Relaxed structures from a DFT study of interstitial H at the Ga core of the 90° Shockley partial in GaAs (F-43m)

They can include metastable forms and reference structures, such as a clean host or a free molecule. Learned potentials proposed many of the starting structures, and made any amorphous part.

The defect in the dipole's cell (As288Ga288H, charge +1), relaxed in r2SCAN:
577
Lattice="19.6274 -19.6999 0.0151 21.968 19.6999 -0.0305 0 0 16.0337" pbc="T T T"
Ga 22.712 -15.991 0.011
As 15.677 -13.529 0.008
As 22.619 -13.536 0.006
Ga 17.998 -12.707 0.01
Ga 24.898 -12.672 0.005
As 10.98 -10.251 0.019
As 17.968 -10.248 0.007
Ga 20.288 -9.432 0.006
As 20.325 -6.974 0.007
As 27.201 -6.993 0
Ga 22.642 -6.152 0.004
Ga 29.504 -6.203 0.02
Ga 8.595 -6.125 0.014
Ga 15.706 -6.142 0.001
As 8.504 -3.664 0.013
As 15.837 -3.685 -0.002
As 22.766 -3.692 0.002
As 29.561 -3.746 0.013
Ga 3.805 -2.869 0.011
Ga 18.198 -2.868 0.003
Ga 25.086 -2.864 -0.006
As 18.544 -0.424 0.006
Ga 1.095 0.419 0.014
Ga 7.902 0.443 0.045
As 35.443 2.827 0.002
As 21.148 2.872 -0.001
As 14.369 3.002 0.002
Ga 23.478 3.709 -0.005
Ga 37.753 3.713 -0.015
Ga 16.654 3.753 0.006
As 30.602 6.105 0.03
As 16.715 6.187 0.009
As 23.585 6.163 -0.002
Ga 19.01 6.992 0
Ga 25.914 6.976 0.002
Ga 32.938 6.959 -0.002
As 12.135 9.413 -0.011
As 19.025 9.438 0.003
As 25.948 9.437 -0.003
Ga 14.432 10.206 0.028
Ga 21.322 10.264 -0.006
Ga 28.273 10.259 0.009
As 21.279 12.719 -0.011
As 28.245 12.724 -0.008
Ga 16.687 13.463 -0.009
Ga 23.581 13.542 -0.014
As 23.469 15.998 -0.026
Ga 18.845 16.799 -0.022
As 3.439 -0.417 0.072
Ga 30.586 3.62 0.085
As 14.403 12.643 0.069
Ga 31.871 -3.018 0.216
Ga 13.901 0.621 0.281
As 32.427 -0.628 0.724
Ga 11.666 0.612 1.342
As 34.72 -0.618 1.739
Ga 12.18 -6.058 1.945
As 12.249 -3.574 1.86
As 28.792 -0.476 1.949
Ga 24.332 0.426 1.934
As 10.978 2.931 1.914
As 16.978 -16.814 2.009
Ga 19.281 -15.982 2.013
As 19.167 -13.531 2.01
As 26.044 -13.5 1.989
Ga 14.47 -12.743 2.015
Ga 21.471 -12.711 2.009
As 14.466 -10.261 2.009
As 21.438 -10.258 2.007
As 28.306 -10.255 1.991
Ga 30.616 -9.508 2.004
Ga 9.816 -9.391 2.028
Ga 16.801 -9.432 2.014
Ga 23.739 -9.43 2.008
As 30.605 -7.082 2.009
As 16.842 -6.964 2.02
As 23.769 -6.98 2.006
As 9.829 -6.898 2.014
Ga 19.179 -6.152 2.013
Ga 26.074 -6.176 2.002
As 5.024 -3.669 2.022
As 19.309 -3.692 2.019
As 26.167 -3.719 1.999
Ga 35.103 -3.037 2.007
Ga 21.647 -2.858 2.003
Ga 28.47 -2.934 2.014
Ga 14.694 -2.809 1.981
As 21.978 -0.41 1.987
Ga 17.512 0.414 2.035
Ga 39.266 0.433 1.966
As 4.234 2.875 1.995
As 17.725 2.87 2.009
As 24.64 2.873 1.988
Ga 34.153 3.575 2.006
Ga 20.028 3.701 2.006
Ga 27.012 3.67 1.998
Ga 6.482 3.763 1.971
Ga 13.22 3.827 1.978
As 27.09 6.139 2
As 34.1 6.076 1.993
As 13.275 6.242 2.007
As 20.132 6.155 2.005
Ga 29.437 6.944 2.04
Ga 8.701 7.017 1.953
Ga 15.581 6.987 2.014
Ga 22.439 6.988 2.003
As 15.583 9.421 2.027
As 22.473 9.446 2.001
As 29.463 9.431 2.013
Ga 17.873 10.241 2.009
Ga 24.787 10.271 2
As 17.831 12.688 2.007
As 24.76 12.733 1.993
Ga 20.115 13.523 1.995
Ga 27.078 13.568 1.999
As 20.001 15.977 1.981
Ga 22.28 16.816 1.976
As 21.952 19.273 1.978
Ga 32.89 -6.304 2.116
Ga 7.343 -2.792 2.057
As 15.221 -0.4 2.066
Ga 4.644 0.429 2.055
As 31.708 2.772 2.137
As 32.852 -3.873 2.24
As 7.035 -0.334 2.18
Ga 31.034 0.397 2.454
As 11.769 -0.368 3.652
Ga 11.189 -2.756 3.916
As 38.068 -0.43 3.907
Ga 27.648 0.405 3.903
Ga 35.685 0.416 3.876
Ga 9.857 3.81 3.936
As 9.848 6.237 3.946
As 20.435 -16.822 4.014
Ga 22.724 -15.991 4.018
As 15.674 -13.541 4.013
As 22.615 -13.542 4.012
Ga 17.996 -12.716 4.012
Ga 24.905 -12.717 4.008
As 10.981 -10.261 4.024
As 17.97 -10.258 4.012
As 24.864 -10.273 4.009
Ga 27.159 -9.477 4.001
Ga 13.304 -9.388 4.005
Ga 20.289 -9.439 4.011
As 20.328 -6.982 4.011
As 27.158 -7.045 4.007
As 13.325 -6.899 3.985
Ga 29.467 -6.335 4.013
Ga 22.641 -6.153 4.009
Ga 15.682 -6.11 4.021
Ga 8.671 -6.004 4.023
As 29.46 -3.921 4.002
As 36.233 -3.769 4.03
As 22.762 -3.699 4.005
As 15.781 -3.643 4.033
As 8.697 -3.494 4.024
Ga 3.779 -2.877 4.013
Ga 25.077 -2.877 4
Ga 18.166 -2.848 4.02
As 3.439 -0.422 4.004
As 25.35 -0.424 3.974
Ga 1.12 0.424 3.986
Ga 20.879 0.422 4.025
As 28.151 2.828 4.025
As 14.292 2.87 3.961
As 21.16 2.872 4.006
As 35.412 2.859 3.994
As 7.575 3 3.989
Ga 16.588 3.686 4.005
Ga 23.491 3.704 3.997
Ga 37.749 3.702 3.975
As 16.685 6.139 4.015
As 23.598 6.165 4.001
Ga 32.94 6.945 4.006
Ga 12.139 7.02 4.008
Ga 18.985 6.962 4.007
Ga 25.928 6.988 4.001
As 12.13 9.445 4.012
As 19.012 9.413 4.008
As 25.97 9.458 3.999
Ga 14.44 10.194 4.04
Ga 21.309 10.25 4.005
Ga 28.3 10.299 4.008
As 21.27 12.706 3.999
As 28.305 12.785 3.996
Ga 16.687 13.48 4.019
Ga 23.57 13.531 3.994
As 23.452 15.986 3.982
Ga 18.847 16.818 3.977
As 18.53 -0.406 4.079
Ga 14.068 0.397 4.055
Ga 30.57 3.612 4.132
As 30.596 6.098 4.072
As 14.421 12.622 4.08
Ga 31.668 -3.045 4.244
Ga 8.074 0.611 4.274
As 31.153 -0.641 4.771
Ga 10.309 0.601 5.328
As 28.851 -0.624 5.763
As 34.774 -0.481 5.925
Ga 39.238 0.421 5.92
As 10.945 2.922 5.909
As 21.961 19.283 5.95
As 16.954 -16.824 6.012
Ga 19.264 -15.993 6.015
As 19.157 -13.539 6.019
As 26.042 -13.501 6.024
Ga 14.506 -12.7 6.018
Ga 21.464 -12.72 6.017
As 21.429 -10.266 6.018
As 28.308 -10.259 6.004
As 14.484 -10.232 6.006
Ga 30.61 -9.484 6.032
Ga 9.816 -9.395 6.027
Ga 16.816 -9.423 6.015
Ga 23.731 -9.443 6.011
As 30.603 -7.055 6.04
As 16.855 -6.963 6.01
As 23.755 -6.994 6.015
As 9.827 -6.903 6.024
Ga 19.189 -6.152 6.014
Ga 26.06 -6.205 6.014
Ga 12.174 -6.054 6.008
As 26.128 -3.759 6.013
As 4.994 -3.702 6.008
As 19.32 -3.697 6.011
As 12.229 -3.565 6.008
Ga 28.426 -3.029 5.987
Ga 21.656 -2.864 6.011
Ga 35.076 -2.945 6.017
Ga 7.299 -2.814 6.003
As 21.993 -0.418 6.019
Ga 4.462 0.419 6.04
Ga 24.311 0.438 5.999
As 4.229 2.88 6.009
As 17.702 2.865 6.014
As 24.624 2.883 6.009
Ga 13.237 3.715 5.972
Ga 20.02 3.689 6.007
Ga 26.979 3.699 6.002
Ga 34.233 3.692 6.036
Ga 6.49 3.761 6.012
As 20.126 6.147 6.011
As 13.26 6.162 5.993
As 27.079 6.159 6.013
As 34.153 6.154 6.01
Ga 8.707 7.005 5.965
Ga 15.558 6.959 6.019
Ga 22.437 6.976 6.005
Ga 29.421 6.972 6.047
As 15.575 9.4 6.04
As 22.469 9.434 6.006
As 29.457 9.449 6.02
Ga 17.869 10.219 6.012
Ga 24.783 10.255 6.003
As 17.837 12.665 6.01
As 24.748 12.714 5.996
Ga 20.114 13.527 6
Ga 27.063 13.543 5.993
As 20 15.985 5.986
Ga 22.281 16.824 5.984
Ga 32.898 -6.292 6.093
Ga 14.643 -2.782 6.058
As 6.742 -0.403 6.066
Ga 17.336 0.421 6.075
As 32.865 -3.859 6.173
As 14.941 -0.334 6.203
As 31.907 2.824 6.151
Ga 32.549 0.442 6.46
As 10.198 -0.385 7.645
Ga 10.812 -2.777 7.912
As 25.51 -0.422 7.94
Ga 27.902 0.417 7.898
Ga 35.926 0.391 7.88
Ga 9.873 3.779 7.919
As 20.422 -16.824 8.021
Ga 22.71 -15.991 8.017
As 15.677 -13.53 8.025
As 22.618 -13.536 8.021
Ga 17.998 -12.707 8.026
Ga 24.899 -12.677 8.013
As 10.98 -10.251 8.036
As 17.968 -10.248 8.024
As 24.877 -10.236 8.017
Ga 13.313 -9.415 8.014
Ga 20.288 -9.432 8.022
Ga 27.182 -9.441 8.009
As 20.325 -6.974 8.024
As 27.201 -6.994 8.019
As 13.355 -6.94 7.991
Ga 22.642 -6.152 8.02
Ga 29.504 -6.204 8.037
Ga 8.593 -6.123 8.027
Ga 15.705 -6.141 8.018
As 36.225 -3.796 8.004
As 8.501 -3.664 8.02
As 15.835 -3.685 8.012
As 22.766 -3.692 8.019
As 29.561 -3.746 8.03
Ga 3.798 -2.875 8.021
Ga 18.196 -2.868 8.019
Ga 25.085 -2.864 8.012
As 18.545 -0.424 8.018
As 38.222 -0.437 7.961
Ga 1.077 0.417 8.022
Ga 7.907 0.415 8.028
Ga 20.864 0.423 8.002
As 35.442 2.827 8.018
As 7.63 2.887 7.992
As 21.147 2.871 8.015
As 28.187 2.857 7.983
As 14.365 2.999 8.009
Ga 23.477 3.708 8.011
Ga 37.753 3.713 8.002
Ga 16.649 3.751 8.019
As 30.602 6.106 8.046
As 9.843 6.208 7.963
As 16.713 6.185 8.024
As 23.584 6.162 8.015
Ga 12.142 6.981 7.993
Ga 19.007 6.99 8.016
Ga 25.913 6.975 8.018
Ga 32.938 6.959 8.015
As 12.134 9.41 8.005
As 19.023 9.436 8.02
As 25.947 9.436 8.014
Ga 14.43 10.204 8.044
Ga 21.319 10.262 8.01
Ga 28.272 10.258 8.024
As 21.276 12.717 8.006
As 28.244 12.722 8.006
Ga 16.686 13.462 8.007
Ga 23.578 13.538 8.001
As 23.463 15.994 7.99
Ga 18.845 16.798 7.994
As 3.411 -0.425 8.06
Ga 30.587 3.62 8.101
As 14.403 12.642 8.086
Ga 31.871 -3.018 8.233
Ga 13.905 0.617 8.291
As 32.428 -0.628 8.741
Ga 11.654 0.621 9.314
As 34.721 -0.618 9.756
As 12.242 -3.564 9.867
As 10.983 2.933 9.9
As 16.977 -16.816 10.025
Ga 19.279 -15.982 10.028
As 19.166 -13.531 10.027
As 26.04 -13.503 10.003
Ga 14.47 -12.743 10.031
Ga 21.47 -12.711 10.023
As 14.466 -10.26 10.025
As 21.437 -10.258 10.023
As 28.306 -10.265 10.009
Ga 30.615 -9.511 10.019
Ga 9.816 -9.391 10.044
Ga 16.801 -9.432 10.031
Ga 23.738 -9.431 10.023
As 30.604 -7.085 10.026
As 16.842 -6.964 10.036
As 23.769 -6.981 10.023
As 9.828 -6.897 10.028
Ga 19.179 -6.152 10.03
Ga 26.074 -6.176 10.019
Ga 12.178 -6.051 9.961
As 5.008 -3.684 10.037
As 19.309 -3.692 10.035
As 26.167 -3.719 10.016
Ga 35.103 -3.038 10.024
Ga 21.647 -2.857 10.02
Ga 28.47 -2.934 10.031
Ga 14.693 -2.814 9.997
As 28.792 -0.477 9.966
As 21.978 -0.41 10.003
Ga 4.571 0.423 10.043
Ga 17.521 0.415 10.049
Ga 24.332 0.427 9.951
Ga 39.263 0.431 9.985
As 4.223 2.874 10.008
As 17.724 2.871 10.023
As 24.64 2.873 10.005
Ga 34.153 3.575 10.023
Ga 20.028 3.7 10.022
Ga 27.012 3.67 10.014
Ga 6.472 3.761 9.954
Ga 13.228 3.826 9.987
As 27.09 6.139 10.016
As 34.1 6.076 10.01
As 13.274 6.241 10.02
As 20.131 6.154 10.021
Ga 8.703 7.004 9.964
Ga 15.58 6.986 10.029
Ga 22.438 6.986 10.019
As 15.582 9.419 10.043
As 22.471 9.443 10.017
As 29.463 9.431 10.029
Ga 17.872 10.24 10.025
Ga 24.785 10.266 10.016
As 17.829 12.686 10.023
As 24.754 12.726 10.009
Ga 20.114 13.522 10.012
Ga 27.071 13.556 10.013
As 20 15.975 9.998
Ga 22.278 16.815 9.993
As 21.949 19.272 9.996
Ga 32.889 -6.306 10.132
Ga 7.332 -2.835 10.065
As 6.941 -0.38 10.113
As 15.233 -0.405 10.07
Ga 29.437 6.943 10.056
As 31.708 2.772 10.154
As 32.852 -3.875 10.257
Ga 31.034 0.397 10.471
As 11.804 -0.383 11.659
Ga 11.194 -2.77 11.936
As 38.069 -0.431 11.927
Ga 27.648 0.405 11.92
Ga 35.686 0.415 11.894
Ga 9.876 3.778 11.918
As 20.432 -16.823 12.031
Ga 22.719 -15.988 12.032
As 15.674 -13.541 12.03
As 22.612 -13.541 12.029
Ga 17.996 -12.716 12.029
Ga 24.901 -12.717 12.021
As 10.981 -10.261 12.041
As 17.97 -10.258 12.029
As 24.863 -10.273 12.024
Ga 27.16 -9.48 12.016
Ga 13.305 -9.389 12.02
Ga 20.289 -9.439 12.028
As 20.328 -6.983 12.028
As 27.158 -7.048 12.024
As 13.325 -6.899 11.999
Ga 29.467 -6.337 12.029
Ga 22.641 -6.154 12.025
Ga 15.683 -6.111 12.038
Ga 8.67 -6.014 12.038
As 29.459 -3.922 12.018
As 36.233 -3.771 12.048
As 22.762 -3.699 12.021
As 15.784 -3.643 12.048
As 8.697 -3.498 12.035
Ga 3.776 -2.883 12.031
Ga 25.076 -2.876 12.016
Ga 18.168 -2.848 12.036
As 3.429 -0.426 12.028
As 25.35 -0.423 11.991
Ga 1.111 0.422 12.008
Ga 20.881 0.422 12.042
As 28.151 2.828 12.042
As 14.297 2.871 11.975
As 21.16 2.873 12.022
As 35.413 2.858 12.011
As 7.562 3.047 12.009
Ga 16.595 3.687 12.022
Ga 23.491 3.704 12.014
Ga 37.75 3.701 11.992
As 16.687 6.14 12.031
As 9.844 6.213 11.963
As 23.598 6.165 12.018
Ga 32.94 6.945 12.023
Ga 12.136 7.012 12.02
Ga 18.987 6.962 12.024
Ga 25.928 6.987 12.018
As 12.126 9.438 12.028
As 19.012 9.414 12.024
As 25.969 9.456 12.016
Ga 21.309 10.249 12.021
Ga 28.3 10.296 12.025
As 21.269 12.705 12.016
As 28.303 12.782 12.012
Ga 16.685 13.479 12.035
Ga 23.569 13.529 12.011
As 23.449 15.984 12
Ga 18.846 16.817 11.995
As 18.531 -0.406 12.097
Ga 14.107 0.396 12.06
Ga 30.57 3.612 12.149
As 30.596 6.098 12.088
Ga 14.437 10.19 12.056
As 14.419 12.619 12.096
Ga 7.694 0.651 12.189
Ga 31.668 -3.046 12.26
H 9.272 0.454 12.618
As 31.153 -0.641 12.788
Ga 10.71 0.614 13.566
As 28.851 -0.624 13.779
As 34.773 -0.481 13.942
Ga 39.24 0.421 13.941
As 10.957 2.99 13.942
As 16.955 -16.823 14.03
Ga 19.265 -15.993 14.034
As 19.157 -13.539 14.037
As 26.038 -13.489 14.043
Ga 14.507 -12.701 14.034
Ga 21.463 -12.72 14.036
As 21.429 -10.266 14.035
As 28.309 -10.264 14.019
As 14.484 -10.233 14.022
Ga 30.61 -9.485 14.048
Ga 9.817 -9.397 14.044
Ga 16.816 -9.423 14.031
Ga 23.73 -9.443 14.027
As 16.856 -6.964 14.027
As 23.755 -6.994 14.031
As 9.827 -6.904 14.042
Ga 19.19 -6.152 14.031
Ga 26.059 -6.205 14.029
Ga 12.177 -6.065 14.025
As 26.127 -3.759 14.029
As 4.995 -3.703 14.027
As 19.321 -3.697 14.027
As 12.238 -3.575 14.023
Ga 28.425 -3.029 14.003
Ga 21.657 -2.864 14.028
Ga 35.076 -2.945 14.034
Ga 7.309 -2.84 14.017
As 21.993 -0.417 14.037
Ga 24.311 0.438 14.016
As 4.223 2.882 14.027
As 17.703 2.867 14.033
As 24.624 2.883 14.026
Ga 13.274 3.737 13.993
Ga 20.022 3.69 14.024
Ga 26.979 3.699 14.019
As 20.127 6.148 14.028
As 13.265 6.177 14.011
As 27.078 6.159 14.03
As 34.153 6.154 14.026
Ga 8.709 6.999 13.982
Ga 15.567 6.965 14.037
Ga 22.438 6.976 14.022
As 22.47 9.434 14.023
As 29.456 9.449 14.037
Ga 17.871 10.222 14.029
Ga 24.784 10.255 14.02
As 17.838 12.667 14.027
As 24.749 12.715 14.013
Ga 20.115 13.528 14.018
Ga 27.065 13.54 14.011
As 20.001 15.986 14.004
Ga 22.282 16.824 14.003
As 21.965 19.284 13.977
As 30.602 -7.057 14.057
Ga 32.898 -6.294 14.11
Ga 14.653 -2.782 14.076
As 6.735 -0.417 14.126
Ga 4.444 0.421 14.068
Ga 17.342 0.423 14.096
Ga 34.233 3.691 14.053
Ga 6.475 3.78 14.053
Ga 29.421 6.971 14.065
As 15.577 9.404 14.057
As 32.865 -3.86 14.19
As 14.945 -0.331 14.223
As 31.907 2.824 14.168
Ga 32.548 0.442 14.476
As 10.194 -0.415 15.722
Ga 10.83 -2.821 15.934
Ga 27.902 0.417 15.915
Ga 35.925 0.392 15.897
As 20.425 -16.823 16.04
As 24.876 -10.232 16.034
Ga 13.314 -9.418 16.031
Ga 27.182 -9.44 16.023
As 13.357 -6.945 16.009
As 36.225 -3.796 16.021
As 25.51 -0.422 15.957
As 38.22 -0.437 15.979
Ga 20.864 0.423 16.021
As 7.629 2.906 16.017
As 28.187 2.856 16
Ga 9.874 3.791 15.983
As 9.845 6.217 15.986
Ga 12.146 6.985 16.017
